Relaxed structures from a DFT study of these cases:
- rutile TiO2 with 2 Al for Ti and 2 Ta for Ti in 8 formula units; lowest arrangement found, stress-free
- anatase TiO2 with 2 Al for Ti and 2 Ta for Ti in 8 formula units; lowest arrangement found, stress-free
- α-PbO2-type TiO2 with 2 Al for Ti and 2 Ta for Ti in 8 formula units; lowest arrangement found, stress-free
- brookite TiO2 with 2 Al for Ti and 2 Ta for Ti in 8 formula units; lowest arrangement found, stress-free

They can include metastable forms, forms that only their symmetry keeps from distorting, and reference structures, such as a clean host or a free molecule. Many lattices were held, and may come from another functional. Learned potentials proposed many of the starting structures, and made any amorphous part.

A crystal, started in the rutile structure (AlTaTi2O8), loosely relaxed in PBEsol with the lattice free:
{"group": "Cm", "cell": {"a": 13.474, "b": 6.498, "c": 6.484, "beta": 118.73}, "sites": [["Al", "2a", 0.1256, 0, 0.6207], ["Al", "2a", 0.1331, 0.5, 0.1298], ["O", "2a", 0.004, 0, 0.3056], ["O", "2a", 0.0058, 0, 0.6967], ["O", "2a", 0.0071, 0.5, 0.1954], ["O", "2a", 0.0114, 0.5, 0.8095], ["O", "2a", 0.2488, 0, 0.5484], ["O", "2a", 0.2522, 0, 0.9396], ["O", "2a", 0.2527, 0.5, 0.0567], ["O", "2a", 0.2528, 0.5, 0.4428], ["O", "4b", 0.1277, 0.2979, 0.6215], ["O", "4b", 0.1299, 0.1976, 0.1258], ["O", "4b", 0.379, 0.194, 0.3761], ["O", "4b", 0.3804, 0.3045, 0.8742], ["Ta", "2a", 0.2468, 0.5, 0.754], ["Ta", "2a", 0.3804, 0, 0.8514], ["Ti", "2a", 0.0133, 0, 0.0271], ["Ti", "2a", 0.2503, 0, 0.228], ["Ti", "2a", 0.3838, 0.5, 0.4018], ["Ti", "2a", 0.4974, 0, 0.4758]]}

A crystal, started in the rutile structure (AlTaTi2O8), loosely relaxed in PBEsol with the lattice free:
{"group": "Cm", "cell": {"a": 13.459, "b": 6.523, "c": 6.455, "beta": 118.62}, "sites": [["Al", "2a", 0.1299, 0.5, 0.13], ["Al", "2a", 0.369, 0.5, 0.3687], ["O", "2a", 0.005, 0.5, 0.8113], ["O", "2a", 0.0057, 0.5, 0.2011], ["O", "2a", 0.2492, 0.5, 0.0558], ["O", "2a", 0.2493, 0.5, 0.4425], ["O", "2a", 0.2504, 0, 0.9453], ["O", "2a", 0.2508, 0, 0.553], ["O", "2a", 0.4933, 0.5, 0.2967], ["O", "2a", 0.4941, 0.5, 0.6887], ["O", "4b", 0.1233, 0.3037, 0.6235], ["O", "4b", 0.1253, 0.1964, 0.1244], ["O", "4b", 0.3747, 0.1967, 0.3746], ["O", "4b", 0.3765, 0.3003, 0.8764], ["Ta", "2a", 0.1221, 0, 0.6145], ["Ta", "2a", 0.2545, 0.5, 0.7544], ["Ti", "2a", 0.0102, 0, 0.0044], ["Ti", "2a", 0.2506, 0, 0.2485], ["Ti", "2a", 0.3887, 0, 0.8963], ["Ti", "2a", 0.4896, 0, 0.4963]]}

A crystal, started in the rutile structure (AlTaTi2O8), loosely relaxed in PBEsol with the lattice free:
{"group": "Amm2", "cell": {"a": 5.899, "b": 6.488, "c": 6.487}, "sites": [["Al", "2b", 0.5, 0, 0.5031], ["O", "4c", 0.2559, 0, 0.3077], ["O", "4c", 0.2574, 0, 0.6991], ["O", "4d", 0, 0.1937, 0.0028], ["O", "4e", 0.5, 0.1979, 0.0036], ["Ta", "2a", 0, 0, 0.5093], ["Ti", "4c", 0.2604, 0, 0.0076]]}

A crystal, started in the rutile structure (AlTaTi2O8), loosely relaxed in PBEsol with the lattice free:
{"group": "Imm2", "cell": {"a": 6.479, "b": 6.504, "c": 11.817}, "sites": [["Al", "2a", 0, 0, 0.0045], ["Al", "2b", 0, 0.5, 0.1282], ["O", "4c", 0.1933, 0.5, 0.2498], ["O", "4c", 0.1963, 0.5, 0.7529], ["O", "4c", 0.1971, 0.5, 0.5011], ["O", "4c", 0.1977, 0.5, 0.0068], ["O", "4d", 0, 0.1925, 0.8822], ["O", "4d", 0, 0.197, 0.3766], ["O", "4d", 0, 0.1979, 0.1248], ["O", "4d", 0, 0.1998, 0.6274], ["Ta", "2a", 0, 0, 0.7479], ["Ta", "2b", 0, 0.5, 0.8798], ["Ti", "2a", 0, 0, 0.2357], ["Ti", "2a", 0, 0, 0.4887], ["Ti", "2b", 0, 0.5, 0.3756], ["Ti", "2b", 0, 0.5, 0.617]]}

A crystal, started in the rutile structure (AlTaTi2O8), relaxed in PBEsol with the lattice free:
{"group": "Imma", "cell": {"a": 6.476, "b": 11.799, "c": 6.507}, "sites": [["Al", "4b", 0, 0, 0.5], ["O", "8f", 0.1978, 0, 0], ["O", "8h", 0, 0.1192, 0.6967], ["O", "8h", 0, 0.1236, 0.3067], ["O", "8i", 0.1936, 0.25, 0.9968], ["Ta", "4e", 0, 0.25, 0.5224], ["Ti", "8h", 0, 0.1197, 0.0164]]}

A crystal, started in the rutile structure (AlTaTi2O8), relaxed in r2SCAN+rVV10 with the lattice free:
{"group": "Imma", "cell": {"a": 6.463, "b": 11.817, "c": 6.482}, "sites": [["Al", "4b", 0, 0, 0.5], ["O", "8f", 0.1988, 0, 0], ["O", "8h", 0, 0.1195, 0.6964], ["O", "8h", 0, 0.1229, 0.3068], ["O", "8i", 0.1937, 0.25, 0.9977], ["Ta", "4e", 0, 0.25, 0.5195], ["Ti", "8h", 0, 0.1195, 0.0143]]}

A crystal, started in the rutile structure (AlTaTi2O8), relaxed in LDA with the lattice free:
{"group": "Imma", "cell": {"a": 6.427, "b": 11.725, "c": 6.442}, "sites": [["Al", "4b", 0, 0, 0.5], ["O", "8f", 0.1986, 0, 0], ["O", "8h", 0, 0.1189, 0.6975], ["O", "8h", 0, 0.1236, 0.3062], ["O", "8i", 0.1932, 0.25, 0.9962], ["Ta", "4e", 0, 0.25, 0.5199], ["Ti", "8h", 0, 0.1197, 0.0132]]}

A crystal, started in the columbite structure (AlTaTi2O8), loosely relaxed in PBEsol with the lattice free:
{"group": "C2", "cell": {"a": 9.085, "b": 10.951, "c": 4.881, "beta": 90.5}, "sites": [["Al", "2a", 0, 0.572, 0], ["Al", "2b", 0, 0.9221, 0.5], ["O", "4c", 0.11, 0.5564, 0.6783], ["O", "4c", 0.1124, 0.9396, 0.1755], ["O", "4c", 0.1132, 0.0547, 0.6693], ["O", "4c", 0.1154, 0.4423, 0.1731], ["O", "4c", 0.1314, 0.6887, 0.1572], ["O", "4c", 0.1334, 0.8094, 0.6608], ["O", "4c", 0.1349, 0.1908, 0.1703], ["O", "4c", 0.1375, 0.3074, 0.6733], ["Ta", "4c", 0.239, 0.6625, 0.4916], ["Ti", "2a", 0, 0.0868, 0], ["Ti", "2b", 0, 0.4073, 0.5], ["Ti", "4c", 0.2393, 0.8419, 0.9912]]}

A crystal, started in the columbite structure (AlTaTi2O8), loosely relaxed in PBEsol with the lattice free:
{"group": "C2/c", "cell": {"a": 9.095, "b": 10.935, "c": 4.882, "beta": 90.29}, "sites": [["Al", "4e", 0, 0.3266, 0.25], ["O", "8f", 0.1105, 0.3091, 0.5766], ["O", "8f", 0.1161, 0.1936, 0.0823], ["O", "8f", 0.1319, 0.4398, 0.0909], ["O", "8f", 0.1387, 0.0559, 0.5694], ["Ta", "4e", 0, 0.1573, 0.75], ["Ti", "8f", 0.2315, 0.4147, 0.7645]]}

A crystal, started in the columbite structure (AlTaTi2O8), loosely relaxed in PBEsol with the lattice free:
{"group": "Cc", "cell": {"a": 9.085, "b": 10.963, "c": 4.887, "beta": 90.52}, "sites": [["Al", "4a", 0.0045, 0.0761, 0.2486], ["O", "4a", 0.1124, 0.443, 0.4229], ["O", "4a", 0.1134, 0.0577, 0.921], ["O", "4a", 0.134, 0.308, 0.9147], ["O", "4a", 0.1368, 0.1896, 0.4138], ["O", "4a", 0.3638, 0.191, 0.0799], ["O", "4a", 0.3692, 0.3117, 0.5864], ["O", "4a", 0.3847, 0.0585, 0.5817], ["O", "4a", 0.3898, 0.4429, 0.0709], ["Ta", "4a", 0.2576, 0.3375, 0.2596], ["Ti", "4a", 0.2386, 0.1595, 0.7452], ["Ti", "4a", 0.494, 0.0864, 0.2581]]}

A crystal, started in the columbite structure (2 Al, 16 O, 2 Ta and 4 Ti atoms), loosely relaxed in PBEsol with the lattice free:
24
Lattice="-0.0069 0.002 4.8787 4.5647 5.4762 -0.0042 -4.5467 5.4613 0.0086" pbc="T T T"
O -1.027 4.812 0.389
O 3.479 4.85 0.426
O -1.247 7.569 0.376
O -1.238 2.066 0.464
Ti 2.092 3.715 1.164
Ti 0.077 6.453 1.207
Al -0.063 0.838 1.263
Ti -2.087 3.651 1.293
O 1.169 2.082 2.006
O 1.001 4.82 2.089
O -3.522 4.86 2.098
O 1.223 7.562 2.113
O -1.043 6.071 2.849
O -1.294 8.801 2.811
O -1.226 3.389 2.907
O 3.523 6.114 2.85
Ta -2.373 7.201 3.639
Al -0.02 4.642 3.678
Ti 2.373 7.266 3.722
Ta -0.01 9.912 3.68
O 1.186 3.389 4.444
O 1.035 6.091 4.507
O -3.587 6.08 4.58
O 1.251 8.824 4.556

A crystal, started in the columbite structure (2 Al, 16 O, 2 Ta and 4 Ti atoms), loosely relaxed in PBEsol with the lattice free:
24
Lattice="-0.0178 0.0019 4.8823 4.5623 5.4816 -0.0144 -4.5397 5.4628 0.0186" pbc="T T T"
O 3.545 4.842 0.312
O -1.25 2.095 0.411
O -1.078 4.833 0.416
O -1.281 7.556 0.386
Ti 0.136 0.968 1.153
Ti -2.404 3.714 1.188
Ta 2.332 3.745 1.25
Ti -0.167 6.41 1.303
O 1.19 7.578 2.021
O 1.251 2.093 2.072
O -3.547 4.82 2.072
O 0.983 4.85 2.075
O -1.277 3.373 2.835
O 3.494 6.072 2.793
O -1.087 6.131 2.878
O -1.221 8.846 2.876
Al 0.028 10.124 3.645
Ti -0.102 4.52 3.699
Ta 2.242 7.235 3.661
Al -2.299 7.351 3.686
O 1.185 3.359 4.485
O -3.518 6.118 4.479
O 0.994 6.088 4.526
O 1.206 8.873 4.455

A crystal, started in the columbite structure (AlTaTi2O8), relaxed in PBEsol with the lattice free:
{"group": "P-1", "cell": {"a": 4.881, "b": 7.089, "c": 7.136, "alpha": 100.65, "beta": 90.32, "gamma": 90.38}, "sites": [["Al", "2i", 0.2532, 0.671, 0.3212], ["O", "2i", 0.068, 0.198, 0.5827], ["O", "2i", 0.0793, 0.9237, 0.8066], ["O", "2i", 0.0816, 0.6911, 0.077], ["O", "2i", 0.0897, 0.4261, 0.3052], ["O", "2i", 0.4084, 0.6905, 0.5703], ["O", "2i", 0.4222, 0.4218, 0.8036], ["O", "2i", 0.4226, 0.1957, 0.0802], ["O", "2i", 0.4238, 0.9181, 0.3073], ["Ta", "2i", 0.2577, 0.1719, 0.3492], ["Ti", "2i", 0.2409, 0.6482, 0.8294], ["Ti", "2i", 0.2443, 0.1677, 0.8471]]}

A crystal, started in the columbite structure (AlTaTi2O8), loosely relaxed in r2SCAN+rVV10 with the lattice free:
{"group": "P-1", "cell": {"a": 4.878, "b": 7.076, "c": 7.126, "alpha": 100.7, "beta": 90.35, "gamma": 90.39}, "sites": [["Al", "2i", 0.2532, 0.6709, 0.3212], ["O", "2i", 0.0667, 0.1976, 0.5829], ["O", "2i", 0.0786, 0.9233, 0.8069], ["O", "2i", 0.082, 0.6904, 0.0775], ["O", "2i", 0.0903, 0.427, 0.306], ["O", "2i", 0.4083, 0.6901, 0.5693], ["O", "2i", 0.4229, 0.195, 0.0806], ["O", "2i", 0.4234, 0.4214, 0.804], ["O", "2i", 0.4235, 0.918, 0.3082], ["Ta", "2i", 0.258, 0.1721, 0.3501], ["Ti", "2i", 0.2405, 0.6479, 0.8294], ["Ti", "2i", 0.2445, 0.1678, 0.8471]]}

A crystal, started in the columbite structure (AlTaTi2O8), loosely relaxed in LDA with the lattice free:
{"group": "P-1", "cell": {"a": 4.846, "b": 7.029, "c": 7.076, "alpha": 100.51, "beta": 90.4, "gamma": 90.46}, "sites": [["Al", "2i", 0.2537, 0.6704, 0.3207], ["O", "2i", 0.0666, 0.1976, 0.5839], ["O", "2i", 0.0793, 0.9231, 0.8069], ["O", "2i", 0.082, 0.6907, 0.077], ["O", "2i", 0.0908, 0.426, 0.3059], ["O", "2i", 0.407, 0.6896, 0.5701], ["O", "2i", 0.4218, 0.4216, 0.8039], ["O", "2i", 0.4233, 0.1955, 0.0809], ["O", "2i", 0.4257, 0.9172, 0.3077], ["Ta", "2i", 0.258, 0.1714, 0.3501], ["Ti", "2i", 0.2406, 0.6489, 0.8291], ["Ti", "2i", 0.244, 0.1683, 0.8473]]}

A crystal, started in the brookite structure (2 Al, 16 O, 2 Ta and 4 Ti atoms), loosely relaxed in PBEsol with the lattice free:
24
Lattice="0.0158 -0.0025 5.1321 0.0127 5.4338 -0.0027 -9.1693 -0.0214 -0.0284" pbc="T T T"
O -7.063 2.097 0.15
O -6.669 4.828 0.165
Al -3.392 2.082 0.67
Ti -1.258 5.002 0.678
O -9.079 0.796 0.928
O -4.645 3.494 0.941
O -4.445 0.818 1.6
O -0.082 3.526 1.633
Ti -7.994 2.154 1.816
Ti -5.625 4.934 1.81
O -2.478 2.069 2.336
O -2.125 4.85 2.393
O -7.048 0.572 2.74
O -6.681 3.285 2.71
Al -3.391 0.605 3.225
Ta -1.277 3.24 3.262
O -9.067 1.876 3.499
O -4.618 4.646 3.485
O -4.414 1.862 4.176
O -0.086 4.627 4.212
Ti -7.968 0.496 4.384
Ta -5.672 3.258 4.378
O -2.438 0.626 4.9
O -2.139 3.304 4.984

A crystal, started in the brookite structure (AlTaTi2O8), loosely relaxed in PBEsol with the lattice free:
{"group": "P-1", "cell": {"a": 5.134, "b": 5.431, "c": 9.19, "alpha": 89.67, "beta": 89.85, "gamma": 89.33}, "sites": [["Al", "2i", 0.1294, 0.8927, 0.1241], ["O", "2i", 0.0292, 0.8845, 0.7375], ["O", "2i", 0.0332, 0.374, 0.7684], ["O", "2i", 0.1799, 0.1451, 0.9902], ["O", "2i", 0.1801, 0.65, 0.5125], ["O", "2i", 0.315, 0.6513, 0.0101], ["O", "2i", 0.3161, 0.1526, 0.4912], ["O", "2i", 0.4497, 0.8939, 0.2256], ["O", "2i", 0.465, 0.3959, 0.2716], ["Ta", "2i", 0.3611, 0.9047, 0.6422], ["Ti", "2i", 0.1343, 0.4201, 0.3643], ["Ti", "2i", 0.3535, 0.3811, 0.8894]]}

A crystal, started in the brookite structure (2 Al, 16 O, 2 Ta and 4 Ti atoms), loosely relaxed in PBEsol with the lattice free:
24
Lattice="-0.0096 -0.0137 5.1309 0.0157 5.4336 -0.0146 -9.1849 -0.0265 0.0171" pbc="T T T"
O -7.084 2.092 0.216
O -6.673 4.832 0.198
Ta -3.251 2.197 0.722
Al -1.13 4.809 0.664
O -9.121 0.759 0.97
O -4.647 3.533 0.963
O -0.125 3.53 1.611
O -4.458 0.81 1.666
Ti -8.174 2.121 1.853
Ti -5.8 4.985 1.888
O -2.102 4.784 2.328
O -2.404 2.111 2.44
O -6.715 3.319 2.724
O -7.062 0.6 2.796
Al -1.142 3.35 3.232
Ti -3.287 0.415 3.253
O -9.115 1.909 3.535
O -4.66 4.603 3.504
O -4.479 1.864 4.214
O -0.113 4.613 4.17
Ti -8.175 0.534 4.408
Ta -5.842 3.217 4.422
O -2.081 3.344 4.899
O -2.438 0.564 4.972

A crystal, started in the brookite structure (2 Al, 16 O, 2 Ta and 4 Ti atoms), loosely relaxed in PBEsol with the lattice free:
24
Lattice="0.0139 -0.0013 5.1256 0.0001 5.439 -0.0014 -9.1878 -0.0002 -0.0249" pbc="T T T"
O -7.087 2.127 0.186
O -6.698 4.817 0.204
Al -3.455 2.077 0.671
Ti -1.314 5.033 0.711
O -9.135 0.852 0.946
O -4.675 3.481 0.955
O -4.467 0.794 1.616
O -0.111 3.576 1.657
Ti -5.604 4.855 1.842
Ti -7.972 2.299 1.858
O -2.514 2.075 2.338
O -2.169 4.864 2.415
O -7.071 0.616 2.722
O -6.718 3.333 2.78
Al -3.447 0.619 3.243
Ta -1.335 3.243 3.267
O -9.108 1.926 3.499
O -4.649 4.639 3.52
O -4.467 1.884 4.179
O -0.131 4.637 4.23
Ta -7.929 0.525 4.434
Ti -5.604 3.269 4.386
O -2.474 0.644 4.902
O -2.174 3.321 4.994

A crystal, started in the brookite structure (2 Al, 16 O, 2 Ta and 4 Ti atoms), loosely relaxed in PBEsol with the lattice free:
24
Lattice="0.0129 0.0162 5.1343 -0.0008 5.4371 0.0172 -9.1851 0.0013 -0.023" pbc="T T T"
O -7.071 2.104 0.139
O -6.737 4.741 0.129
Al -3.499 2.117 0.629
Ti -1.291 5.006 0.694
O -9.139 0.843 0.89
O -4.729 3.484 0.896
O -4.536 0.794 1.587
O -0.119 3.564 1.608
Ti -7.949 2.297 1.834
Ti -5.649 4.757 1.811
O -2.566 2.135 2.277
O -2.148 4.873 2.378
O -7.109 0.6 2.666
O -6.739 3.304 2.795
Ta -1.346 3.246 3.232
Ti -3.614 0.639 3.283
O -9.13 1.923 3.452
O -4.719 4.594 3.494
O -4.555 1.912 4.179
O -0.153 4.645 4.192
Ta -7.938 0.536 4.39
Al -5.768 3.289 4.436
O -2.506 0.681 4.93
O -2.208 3.346 4.948

A crystal, started in the brookite structure (2 Al, 16 O, 2 Ta and 4 Ti atoms), relaxed in PBEsol with the lattice free:
24
Lattice="-0.017 -0.013 5.1312 -0.0023 5.4329 -0.0138 -9.1688 0.0038 0.0305" pbc="T T T"
O -7.067 2.098 0.246
O -6.724 4.873 0.18
Ta -1.115 4.877 0.725
Ti -3.409 2.214 0.76
O -4.671 3.562 0.945
O -9.017 0.835 0.976
O -4.504 0.843 1.628
O -0.071 3.479 1.629
Al -7.99 2.096 1.926
Ti -5.867 5.013 1.896
O -2.467 2.116 2.385
O -2.12 4.838 2.403
O -6.751 3.324 2.722
O -7.047 0.651 2.817
Ti -3.413 0.547 3.273
Ti -1.059 3.193 3.304
O -9.039 1.872 3.546
O -4.713 4.655 3.49
O -4.501 1.917 4.186
O -0.068 4.622 4.171
Ta -5.884 3.246 4.444
Al -7.994 0.612 4.477
O -2.105 3.293 4.943
O -2.506 0.588 4.966

A crystal, started in the brookite structure (2 Al, 16 O, 2 Ta and 4 Ti atoms), loosely relaxed in r2SCAN+rVV10 with the lattice free:
24
Lattice="-0.0165 -0.0132 5.1237 0.0006 5.4263 -0.014 -9.1551 -0.0011 0.0295" pbc="T T T"
O -7.056 2.086 0.248
O -6.722 4.864 0.175
Ta -1.099 4.877 0.724
Ti -3.4 2.215 0.757
O -4.664 3.56 0.941
O -9.001 0.837 0.976
O -4.501 0.845 1.629
O -0.06 3.476 1.625
Al -7.975 2.09 1.922
Ti -5.86 5.008 1.889
O -2.455 2.103 2.382
O -2.117 4.82 2.396
O -6.746 3.315 2.716
O -7.039 0.652 2.815
Ti -3.408 0.536 3.269
Ti -1.055 3.184 3.298
O -9.022 1.861 3.54
O -4.704 4.64 3.485
O -4.498 1.907 4.183
O -0.057 4.62 4.166
Ta -5.881 3.234 4.435
Al -7.98 0.61 4.469
O -2.102 3.296 4.935
O -2.492 0.592 4.959

A crystal, started in the brookite structure (2 Al, 16 O, 2 Ta and 4 Ti atoms), loosely relaxed in LDA with the lattice free:
24
Lattice="-0.0164 -0.0152 5.0913 -0.0021 5.3891 -0.0162 -9.1028 0.0035 0.0293" pbc="T T T"
O -7.016 2.079 0.245
O -6.682 4.837 0.174
Ta -1.107 4.837 0.719
Ti -3.384 2.195 0.751
O -4.64 3.537 0.939
O -8.95 0.83 0.973
O -4.469 0.837 1.611
O -0.069 3.446 1.612
Al -7.93 2.078 1.911
Ti -5.823 4.97 1.874
O -2.445 2.094 2.366
O -2.106 4.789 2.39
O -6.707 3.302 2.69
O -6.991 0.649 2.797
Ti -3.387 0.543 3.245
Ti -1.054 3.165 3.276
O -8.972 1.854 3.521
O -4.68 4.617 3.461
O -0.065 4.584 4.133
O -4.464 1.9 4.15
Al -7.935 0.606 4.441
Ta -5.843 3.219 4.403
O -2.49 0.582 4.93
O -2.092 3.261 4.902
